Relaxed structures from a DFT study of the Al vacancy at the superlattice intrinsic stacking fault on (111) in Al3Sc (Pm-3m)

They can include metastable forms and reference structures, such as a clean host or a free molecule. Learned potentials proposed many of the starting structures, and made any amorphous part.

A guest at one site (Al89Sc30), relaxed in r2SCAN:
119
Lattice="8.6692 -5.0052 0 0 10.0104 0 -2.8897 -1.6684 23.5511" pbc="T T T"
Sc 5.778 -3.33 1.21
Al 1.442 -0.828 1.211
Al 4.333 -0.827 1.21
Al 7.22 -0.826 1.214
Al -0.003 1.674 1.212
Sc 2.887 1.675 1.212
Al 5.778 1.674 1.212
Al 1.444 4.179 1.211
Al 4.333 4.178 1.211
Al 7.223 4.178 1.21
Sc -0.002 6.681 1.211
Al 2.888 6.68 1.212
Al 7.224 -4.166 3.573
Sc 2.886 -1.66 3.572
Al 5.778 -1.659 3.575
Al 1.444 0.842 3.576
Al 4.333 0.84 3.576
Al 7.22 0.84 3.574
Sc -0.002 3.344 3.573
Al 2.888 3.345 3.577
Sc 5.777 3.343 3.572
Al 1.444 5.847 3.576
Al 4.333 5.846 3.574
Al -0.002 8.35 3.576
Al 4.327 -2.491 5.936
Al 7.227 -2.494 5.933
Al 2.886 0.004 5.94
Al 1.443 2.512 5.939
Al 4.335 2.51 5.937
Al 7.22 2.511 5.939
Al 0 5.013 5.938
Al 5.78 5.008 5.934
Al 1.447 7.52 5.94
Sc -0.003 0.009 5.952
Sc 5.777 0.004 5.953
Sc 2.89 5.016 5.953
Sc 5.782 -3.329 8.28
Al 1.45 -0.828 8.304
Al 4.325 -0.833 8.309
Al 7.234 -0.832 8.298
Al 0.008 1.673 8.311
Sc 2.894 1.684 8.297
Al 5.778 1.679 8.298
Al 1.443 4.181 8.301
Al 4.346 4.175 8.298
Al 7.232 4.173 8.314
Sc -0.002 6.677 8.297
Al 2.891 6.694 8.307
Al 7.299 -4.207 10.62
Al 5.781 -1.596 10.633
Al 4.391 0.782 10.647
Al 7.154 0.789 10.636
Al 2.9 3.431 10.635
Al 1.524 5.825 10.646
Al 4.28 5.811 10.635
Sc 2.883 -1.658 10.691
Al 1.378 0.782 10.652
Sc 0.017 3.344 10.665
Sc 5.789 3.331 10.667
Al 0.018 8.437 10.652
Sc 2.899 1.676 12.948
Sc 0.001 6.668 12.946
Al 2.907 -3.416 12.981
Sc 5.83 -3.362 12.956
Al -1.308 -0.809 12.975
Al 4.413 -0.802 12.981
Al 0.05 1.55 12.976
Al 5.788 1.572 12.98
Al -1.511 4.196 12.978
Al 1.536 4.219 12.979
Al 4.284 4.223 12.978
Al 4.349 -4.159 15.314
Al 0.012 -1.651 15.293
Sc 2.888 -1.664 15.294
Al 5.779 -1.681 15.317
Al -1.444 0.838 15.332
Al 1.44 0.82 15.29
Al 4.309 0.829 15.306
Sc 0.006 3.342 15.307
Al 2.893 3.332 15.317
Sc 5.781 3.334 15.305
Al -1.436 5.845 15.314
Al 1.44 5.869 15.305
Al 5.78 -4.997 17.676
Al 1.445 -2.495 17.669
Al 4.341 -2.5 17.674
Sc -0.001 0.007 17.667
Al 2.888 0.006 17.668
Sc 5.777 0.006 17.658
Al -1.447 2.507 17.678
Al 1.454 2.5 17.658
Al 4.334 2.506 17.67
Al 0.001 5.012 17.67
Sc 2.889 5.014 17.657
Al -1.434 7.51 17.658
Al 2.89 -3.329 20.032
Sc 5.779 -3.33 20.043
Al -1.446 -0.829 20.034
Al 1.446 -0.828 20.032
Al 4.333 -0.829 20.033
Al 0.001 1.676 20.033
Sc 2.889 1.676 20.036
Al 5.779 1.674 20.033
Al -1.447 4.179 20.034
Al 1.445 4.178 20.033
Al 4.333 4.178 20.034
Sc 0 6.68 20.036
Al 4.333 -4.165 22.399
Al 0 -1.662 22.398
Sc 2.889 -1.661 22.398
Al 5.779 -1.659 22.398
Al -1.444 0.842 22.398
Al 1.445 0.841 22.399
Al 4.335 0.841 22.397
Sc 0 3.344 22.399
Al 2.89 3.343 22.398
Sc 5.78 3.344 22.398
Al -1.445 5.847 22.4
Al 1.445 5.846 22.396

A guest at one site (Al89Sc30), relaxed in r2SCAN:
119
Lattice="8.6692 -5.0052 0 0 10.0104 0 -2.8897 -1.6684 23.5511" pbc="T T T"
Sc 5.78 -3.332 1.212
Al 1.445 -0.828 1.209
Al 4.335 -0.829 1.21
Al 7.225 -0.829 1.209
Al 0.002 1.673 1.211
Sc 2.891 1.674 1.211
Al 5.78 1.672 1.21
Al 1.445 4.176 1.21
Al 4.336 4.177 1.21
Al 7.226 4.176 1.209
Sc -0.001 6.679 1.213
Al 2.891 6.68 1.212
Al 7.229 -4.167 3.573
Sc 2.891 -1.664 3.57
Al 5.781 -1.662 3.573
Al 1.446 0.838 3.571
Al 4.338 0.837 3.572
Al 7.225 0.838 3.572
Sc 0.002 3.342 3.568
Al 2.89 3.343 3.572
Sc 5.781 3.341 3.57
Al 1.447 5.844 3.575
Al 4.336 5.845 3.573
Al 0.002 8.349 3.574
Al 4.336 -2.496 5.935
Al 7.231 -2.496 5.933
Sc 0.004 0.003 5.947
Al 2.893 0 5.935
Sc 5.781 0.005 5.945
Al 1.446 2.509 5.933
Al 4.343 2.51 5.935
Al 7.226 2.509 5.936
Al 0.004 5.007 5.934
Sc 2.895 5.009 5.948
Al 5.785 5.007 5.936
Al 1.451 7.512 5.935
Sc 5.787 -3.33 8.3
Al 1.459 -0.833 8.293
Al 4.335 -0.831 8.295
Al 7.233 -0.83 8.288
Al 0.008 1.68 8.285
Sc 2.895 1.674 8.296
Al 5.785 1.679 8.292
Al 1.445 4.171 8.289
Al 4.349 4.171 8.293
Al 7.224 4.171 8.291
Sc 0.007 6.677 8.301
Al 2.897 6.687 8.289
Al 7.306 -4.212 10.633
Al 5.781 -1.581 10.642
Al 1.387 0.797 10.647
Al 4.412 0.797 10.64
Al 7.156 0.8 10.642
Sc 0.009 3.339 10.64
Al 2.9 3.416 10.646
Al 1.527 5.798 10.633
Al 4.268 5.794 10.636
Al 0.011 8.433 10.636
Sc 2.899 -1.673 10.653
Sc 5.795 3.343 10.653
Al 2.893 -3.421 12.984
Sc 5.776 -3.34 12.952
Al -1.365 -0.786 12.984
Al 1.402 -0.776 12.999
Al 4.415 -0.773 13
Al 0.007 1.596 12.98
Al 5.772 1.576 12.999
Sc 2.898 1.667 12.967
Al -1.498 4.208 12.965
Al 1.515 4.209 12.979
Al 4.269 4.188 12.999
Sc 0.006 6.686 12.952
Al 4.345 -4.162 15.322
Al 0.001 -1.675 15.325
Sc 2.892 -1.666 15.308
Al 5.774 -1.644 15.317
Al 1.477 0.847 15.331
Al -1.444 0.851 15.32
Sc -0.002 3.342 15.318
Al 2.897 3.312 15.332
Sc 5.782 3.338 15.309
Al -1.466 5.838 15.315
Al 1.433 5.836 15.321
Al 5.779 -4.999 17.672
Al 1.444 -2.496 17.673
Al 4.336 -2.471 17.66
Sc -0.004 0 17.664
Al 2.901 0.024 17.653
Sc 5.784 0.005 17.675
Al -1.447 2.511 17.678
Al 1.431 2.517 17.691
Al 4.324 2.489 17.653
Al -0.003 5.012 17.677
Sc 2.893 5.018 17.664
Al -1.465 7.5 17.661
Al 2.889 -3.331 20.033
Sc 5.776 -3.328 20.036
Al -1.444 -0.827 20.034
Al 1.452 -0.829 20.02
Al 4.334 -0.825 20.035
Al -0.002 1.676 20.038
Sc 2.888 1.676 20.04
Al 5.777 1.673 20.036
Al -1.444 4.177 20.043
Al 1.443 4.18 20.038
Al 4.34 4.171 20.021
Sc -0.004 6.682 20.037
Al 4.335 -4.164 22.398
Al -0.001 -1.662 22.397
Sc 2.889 -1.663 22.397
Al 5.781 -1.66 22.397
Al -1.445 0.841 22.398
Al 1.445 0.839 22.396
Al 4.336 0.84 22.395
Sc 0.001 3.343 22.403
Al 2.892 3.345 22.395
Sc 5.78 3.345 22.397
Al -1.446 5.845 22.399
Al 1.444 5.846 22.398

A guest at one site (Al89Sc30), relaxed in r2SCAN:
119
Lattice="8.6692 -5.0052 0 0 10.0104 0 -2.8897 -1.6684 23.5511" pbc="T T T"
Sc 5.777 -3.329 1.208
Al 1.442 -0.826 1.209
Al 4.333 -0.827 1.207
Al 7.221 -0.827 1.209
Al -0.003 1.674 1.208
Sc 2.887 1.674 1.209
Al 5.779 1.676 1.208
Al 1.442 4.176 1.205
Al 4.334 4.177 1.205
Al 7.222 4.177 1.207
Sc -0.002 6.68 1.214
Al 2.89 6.682 1.206
Al 7.226 -4.166 3.571
Sc 2.889 -1.663 3.57
Al 5.78 -1.66 3.572
Al 1.444 0.839 3.572
Al 4.336 0.838 3.571
Al 7.222 0.84 3.572
Sc 0 3.343 3.57
Al 2.889 3.344 3.571
Sc 5.777 3.343 3.57
Al 1.446 5.846 3.572
Al 4.334 5.846 3.571
Al -0.001 8.352 3.573
Al 4.335 -2.495 5.933
Al 7.228 -2.496 5.932
Sc 0 0.005 5.946
Al 2.891 0.003 5.935
Sc 5.782 0.006 5.946
Al 1.444 2.509 5.934
Al 4.338 2.51 5.934
Al 7.222 2.51 5.935
Al 0.001 5.008 5.934
Sc 2.891 5.011 5.947
Al 5.781 5.008 5.934
Al 1.449 7.516 5.933
Sc 5.786 -3.33 8.294
Al 1.456 -0.832 8.29
Al 4.332 -0.832 8.291
Al 7.236 -0.832 8.29
Al 0.006 1.68 8.29
Sc 2.894 1.676 8.299
Al 5.784 1.682 8.289
Al 1.444 4.173 8.294
Al 4.347 4.175 8.29
Al 7.22 4.17 8.293
Sc 0.005 6.679 8.296
Al 2.896 6.688 8.291
Al 7.301 -4.211 10.637
Al 5.786 -1.584 10.635
Al 1.379 0.794 10.638
Al 4.414 0.795 10.631
Al 7.16 0.796 10.637
Al 2.897 3.427 10.637
Al 1.524 5.803 10.637
Al 4.273 5.806 10.636
Al 0.004 8.425 10.636
Sc 2.896 -1.662 10.658
Sc 0.008 3.34 10.656
Sc 5.785 3.34 10.659
Al 2.902 -3.419 12.982
Sc 5.794 -3.338 12.967
Al -1.363 -0.793 12.981
Al 1.38 -0.789 12.996
Al 4.414 -0.794 12.98
Al 0.012 1.587 12.986
Al 5.79 1.586 12.981
Sc 2.898 1.668 12.956
Al -1.512 4.216 12.979
Al 1.525 4.21 12.984
Al 4.268 4.215 12.995
Sc 0.012 6.669 12.967
Al 4.347 -4.165 15.327
Al 0.004 -1.674 15.329
Sc 2.892 -1.677 15.316
Al 5.786 -1.675 15.327
Al -1.421 0.85 15.342
Al 4.352 0.827 15.309
Al 1.471 0.853 15.343
Sc 0.005 3.337 15.304
Al 2.889 3.31 15.347
Sc 5.791 3.344 15.316
Al -1.432 5.843 15.324
Al 1.447 5.816 15.342
Al 5.784 -5 17.679
Al 1.446 -2.5 17.679
Al 4.347 -2.489 17.678
Sc 0.003 0.001 17.663
Al 2.888 0.029 17.67
Sc 5.783 0.004 17.665
Al -1.421 2.511 17.686
Al 4.311 2.498 17.669
Al 0.009 4.99 17.684
Sc 2.896 5.012 17.664
Al -1.446 7.499 17.677
Al 2.889 -3.333 20.031
Sc 5.772 -3.336 20.042
Al -1.444 -0.825 20.031
Al 1.441 -0.798 20.018
Al 4.334 -0.824 20.036
Al 0.007 1.693 20.011
Sc 2.892 1.674 20.043
Al 5.776 1.673 20.035
Al -1.462 4.188 20.049
Al 1.433 4.162 20.012
Al 4.307 4.166 20.018
Sc 0.001 6.689 20.041
Al 4.332 -4.163 22.397
Al -0.003 -1.66 22.396
Sc 2.885 -1.656 22.391
Al 5.775 -1.659 22.398
Al -1.439 0.84 22.382
Al 1.443 0.847 22.396
Al 4.336 0.841 22.403
Sc -0.004 3.346 22.397
Al 2.885 3.342 22.394
Sc 5.773 3.346 22.391
Al -1.449 5.85 22.4
Al 1.45 5.841 22.382

A guest at one site (Al89Sc30), relaxed in r2SCAN:
119
Lattice="8.6692 -5.0052 0 0 10.0104 0 -2.8897 -1.6684 23.5511" pbc="T T T"
Sc 5.773 -3.325 1.205
Al 1.45 -0.829 1.194
Al 4.331 -0.822 1.206
Al 7.225 -0.828 1.214
Al -0.006 1.677 1.21
Sc 2.884 1.678 1.211
Al 5.773 1.673 1.207
Al 1.439 4.181 1.209
Al 4.338 4.172 1.193
Al 7.223 4.18 1.207
Sc -0.008 6.682 1.205
Al 2.886 6.68 1.208
Al 7.224 -4.165 3.57
Sc 2.887 -1.662 3.567
Al 5.779 -1.658 3.57
Al 1.441 0.839 3.567
Al 4.336 0.84 3.567
Al 7.221 0.84 3.57
Sc -0.002 3.344 3.572
Al 2.889 3.347 3.567
Sc 5.777 3.345 3.566
Al 1.443 5.847 3.57
Al 4.332 5.847 3.569
Al -0.003 8.351 3.569
Al 4.333 -2.495 5.931
Al 7.226 -2.495 5.932
Sc 0.001 0.006 5.945
Al 2.891 0.003 5.932
Sc 5.78 0.007 5.946
Al 1.443 2.511 5.931
Al 4.339 2.511 5.931
Al 7.223 2.511 5.931
Al 0.001 5.011 5.932
Sc 2.891 5.011 5.946
Al 5.781 5.01 5.932
Al 1.448 7.515 5.931
Sc 5.784 -3.329 8.293
Al 1.457 -0.832 8.288
Al 4.33 -0.832 8.289
Al 7.235 -0.831 8.289
Al 0.004 1.683 8.287
Sc 2.895 1.675 8.294
Al 5.783 1.684 8.287
Al 1.441 4.174 8.29
Al 4.346 4.174 8.287
Al 7.221 4.173 8.288
Sc 0.003 6.68 8.293
Al 2.894 6.688 8.287
Al 7.302 -4.209 10.63
Al 5.784 -1.58 10.63
Al 1.38 0.797 10.633
Al 4.411 0.798 10.633
Al 7.159 0.798 10.634
Al 2.894 3.423 10.634
Al 1.521 5.803 10.632
Al 4.267 5.803 10.63
Al 0.005 8.427 10.632
Sc 2.896 -1.663 10.655
Sc 0.005 3.341 10.653
Sc 5.785 3.343 10.652
Al 2.895 -3.417 12.985
Sc 5.786 -3.335 12.954
Al -1.369 -0.792 12.981
Al 1.381 -0.791 12.985
Al 4.411 -0.79 12.984
Al 0.006 1.59 12.981
Al 5.786 1.591 12.984
Sc 2.896 1.672 12.96
Al -1.508 4.214 12.981
Al 1.521 4.213 12.983
Al 4.272 4.213 12.982
Sc 0.005 6.674 12.96
Al 4.351 -4.168 15.323
Al 0.011 -1.676 15.328
Sc 2.898 -1.67 15.321
Al 5.788 -1.678 15.325
Al -1.447 0.839 15.318
Al 1.461 0.835 15.325
Al 4.325 0.84 15.34
Sc 0.011 3.333 15.324
Al 2.898 3.33 15.327
Sc 5.792 3.335 15.325
Al -1.43 5.843 15.325
Al 1.438 5.851 15.34
Al 5.787 -5 17.68
Al 1.459 -2.485 17.703
Al 4.359 -2.512 17.667
Sc 0.003 0.003 17.657
Al 2.887 -0.014 17.703
Sc 5.791 0.008 17.666
Al -1.442 2.501 17.681
Al 1.455 2.474 17.699
Al 4.339 2.503 17.686
Al 0.006 5.009 17.685
Sc 2.893 5 17.667
Al -1.411 7.521 17.699
Al 2.888 -3.309 20.031
Sc 5.782 -3.333 20.041
Al -1.416 -0.822 20.045
Al 4.312 -0.837 20.031
Al 0.009 1.646 20.044
Sc 2.896 1.676 20.044
Al 5.783 1.67 20.039
Al -1.451 4.164 20.039
Al 1.449 4.176 20.04
Al 4.343 4.189 20.039
Sc 0.002 6.673 20.043
Al 4.334 -4.16 22.398
Sc 2.891 -1.662 22.404
Al 5.776 -1.662 22.397
Al 0.009 -1.643 22.376
Al 1.433 0.824 22.378
Al 4.311 0.828 22.382
Al -1.462 0.852 22.414
Al 2.89 3.345 22.394
Sc 5.774 3.338 22.398
Sc 0.003 3.351 22.397
Al -1.446 5.846 22.395
Al 1.443 5.874 22.382

A guest at one site (Al89Sc30), relaxed in r2SCAN:
119
Lattice="8.6692 -5.0052 0 0 10.0104 0 -2.8897 -1.6684 23.5511" pbc="T T T"
Sc 5.781 -3.322 1.209
Al 1.419 -0.84 1.192
Al 4.333 -0.827 1.204
Al 7.222 -0.8 1.191
Al -0.001 1.676 1.205
Sc 2.882 1.669 1.211
Al 5.788 1.693 1.186
Al 1.444 4.18 1.207
Al 4.315 4.188 1.224
Al 7.213 4.16 1.186
Sc 0.002 6.678 1.218
Al 2.886 6.679 1.209
Al 7.229 -4.171 3.555
Sc 2.882 -1.659 3.562
Al 5.776 -1.659 3.569
Al 1.442 0.843 3.569
Al 4.342 0.839 3.555
Al 7.221 0.846 3.568
Sc -0.006 3.349 3.562
Al 2.884 3.349 3.571
Sc 5.774 3.347 3.567
Al 1.447 5.845 3.576
Al 4.329 5.849 3.571
Al -0.006 8.35 3.568
Al 4.331 -2.492 5.93
Al 7.226 -2.492 5.929
Sc -0.001 0.009 5.942
Al 2.888 0.005 5.929
Sc 5.778 0.007 5.942
Al 1.441 2.512 5.93
Al 4.335 2.51 5.925
Al 7.223 2.511 5.927
Al 0.001 5.012 5.93
Sc 2.89 5.013 5.948
Al 5.781 5.012 5.927
Al 1.446 7.516 5.929
Sc 5.784 -3.329 8.293
Al 1.456 -0.83 8.284
Al 4.329 -0.832 8.288
Al 7.234 -0.83 8.285
Al 0.004 1.685 8.285
Sc 2.893 1.676 8.292
Al 5.783 1.683 8.285
Al 1.439 4.173 8.288
Al 4.345 4.175 8.285
Al 7.219 4.174 8.286
Sc 0.003 6.682 8.293
Al 2.893 6.691 8.285
Al 7.3 -4.207 10.629
Al 5.783 -1.581 10.63
Al 1.379 0.799 10.631
Al 4.408 0.798 10.629
Al 7.157 0.799 10.631
Al 2.893 3.423 10.63
Al 1.519 5.803 10.632
Al 4.267 5.804 10.631
Al 0.003 8.429 10.63
Sc 2.894 -1.663 10.652
Sc 0.005 3.343 10.651
Sc 5.784 3.342 10.652
Al 2.893 -3.415 12.981
Sc 5.783 -3.333 12.959
Al -1.371 -0.791 12.98
Al 1.378 -0.791 12.983
Al 4.409 -0.791 12.981
Al 0.005 1.588 12.98
Al 5.784 1.59 12.981
Sc 2.893 1.67 12.959
Al -1.513 4.215 12.981
Al 1.521 4.216 12.98
Al 4.269 4.215 12.982
Sc 0.003 6.676 12.959
Al 4.347 -4.167 15.325
Al 0.005 -1.675 15.328
Sc 2.893 -1.67 15.321
Al 5.782 -1.678 15.33
Al -1.447 0.838 15.326
Al 1.458 0.841 15.325
Al 4.331 0.839 15.329
Sc 0.003 3.338 15.314
Al 2.893 3.329 15.327
Sc 5.784 3.338 15.321
Al -1.431 5.847 15.328
Al 1.443 5.844 15.326
Al 5.787 -5.001 17.682
Al 1.449 -2.504 17.683
Al 4.337 -2.496 17.697
Sc 0.012 0.001 17.673
Al 2.901 0.005 17.684
Sc 5.79 0 17.668
Al -1.438 2.501 17.68
Al 1.451 2.504 17.675
Al 4.34 2.498 17.684
Al 0.009 5.007 17.68
Sc 2.9 5.002 17.673
Al -1.445 7.51 17.696
Al 2.896 -3.337 20.044
Sc 5.783 -3.342 20.045
Al -1.438 -0.832 20.045
Al 0.009 1.669 20.041
Sc 2.893 1.673 20.038
Al -1.423 4.165 20.026
Al 1.452 4.172 20.042
Sc 0.012 6.682 20.044
Al 1.474 -0.818 20.058
Al 4.352 -0.814 20.063
Al 5.776 1.651 20.064
Al 4.341 4.146 20.058
Al 4.338 -4.166 22.402
Al 0.003 -1.664 22.401
Sc 2.891 -1.667 22.399
Al 5.778 -1.639 22.394
Al 1.474 0.847 22.409
Al -1.434 0.851 22.4
Sc 0.003 3.342 22.399
Al 2.898 3.317 22.407
Sc 5.785 3.345 22.4
Al -1.469 5.836 22.393
Al 1.441 5.832 22.4
